Relaxed crystal structures

S (Pnnm), relaxed in r2SCAN+rVV10:
{"group": "Pnnm", "cell": {"a": 4.615, "b": 9.107, "c": 14.563}, "sites": [["S", "4e", 0, 0, 0.2268], ["S", "4g", 0.2382, 0.2795, 0], ["S", "8h", 0.0117, 0.6804, 0.1143], ["S", "8h", 0.2438, 0.8681, 0.1418]]}

SeS7 (P1), relaxed in r2SCAN+rVV10:
{"group": "P1", "cell": {"a": 4.609, "b": 9.237, "c": 14.8, "alpha": 90.21, "beta": 89.84, "gamma": 89.55}, "sites": [["Se", "1a", 0, 0, 0], ["Se", "1a", 0.0174, 0.3462, 0.9993], ["Se", "1a", 0.5251, 0.5036, 0.2707], ["S", "1a", 0.0089, 0.6741, 0.1124], ["S", "1a", 0.007, 0.9895, 0.766], ["S", "1a", 0.0208, 0.3565, 0.7659], ["S", "1a", 0.0176, 0.6728, 0.6566], ["S", "1a", 0.2539, 0.5417, 0.7419], ["S", "1a", 0.2559, 0.9471, 0.8774], ["S", "1a", 0.2584, 0.5472, 0.028], ["S", "1a", 0.2629, 0.459, 0.3927], ["S", "1a", 0.2717, 0.0404, 0.5265], ["S", "1a", 0.2742, 0.0413, 0.2449], ["S", "1a", 0.5079, 0.8559, 0.4979], ["S", "1a", 0.5147, 0.1713, 0.6095], ["S", "1a", 0.512, 0.8574, 0.2724], ["S", "1a", 0.5203, 0.4909, 0.5036], ["S", "1a", 0.5187, 0.1707, 0.1613], ["S", "1a", 0.7523, 0.3032, 0.5257], ["S", "1a", 0.7573, 0.8975, 0.3857], ["S", "1a", 0.7641, 0.2994, 0.2444], ["S", "1a", 0.7548, 0.801, 0.0305], ["S", "1a", 0.7624, 0.3945, 0.8765], ["S", "1a", 0.7701, 0.8069, 0.738]]}

SeS7 (C2/c), relaxed in r2SCAN+rVV10:
{"group": "C2/c", "cell": {"a": 10.37, "b": 12.83, "c": 13.399, "beta": 112.18}, "sites": [["Se", "8f", 0.2946, 0.9591, 0.15], ["S", "8f", 0.0953, 0.0496, 0.8957], ["S", "8f", 0.2967, 0.0189, -0.0035], ["S", "8f", 0.3471, 0.0929, 0.2618], ["S", "8f", 0.0565, 0.2058, 0.902], ["S", "8f", 0.962, 0.2303, 0.0103], ["S", "8f", 0.1105, 0.2805, 0.1534], ["S", "8f", 0.1678, 0.1597, 0.2621]]}

S (Fddd), no spin, relaxed in r2SCAN+rVV10:
{"group": "Fddd", "origin": 2, "cell": {"a": 10.334, "b": 12.69, "c": 24.425}, "sites": [["S", "32h", 0.8552, 0.9541, 0.9496], ["S", "32h", 0.7056, 0.9837, 0.0031], ["S", "32h", 0.7837, 0.0339, 0.0759], ["S", "32h", 0.7854, 0.9102, 0.1301]]}

(S8)3(AsI3) (R3m), relaxed in r2SCAN+rVV10:
{"group": "R3m", "cell": {"a": 24.711, "c": 4.31}, "sites": [["As", "3a", 0, 0, 0.012], ["S", "9b", 0.092, 0.908, 0.0921], ["S", "9b", 0.2018, 0.7982, 0.1402], ["S", "18c", 0.0391, 0.2136, 0.3275], ["S", "18c", 0.039, 0.4235, 0.7896], ["S", "18c", 0.1178, 0.3693, 0.3674], ["I", "9b", 0.2797, 0.7203, 0.3987]]}

(S8)3(AsI3) (R3m), relaxed in r2SCAN:
{"group": "R3m", "cell": {"a": 25.192, "c": 4.573}, "sites": [["As", "3a", 0, 0, -0.0148], ["S", "9b", 0.093, 0.907, 0.099], ["S", "9b", 0.2008, 0.7992, 0.1496], ["S", "18c", 0.0411, 0.215, 0.3208], ["S", "18c", 0.0392, 0.4255, 0.7956], ["S", "18c", 0.118, 0.368, 0.3594], ["I", "9b", 0.2806, 0.7194, 0.3928]]}
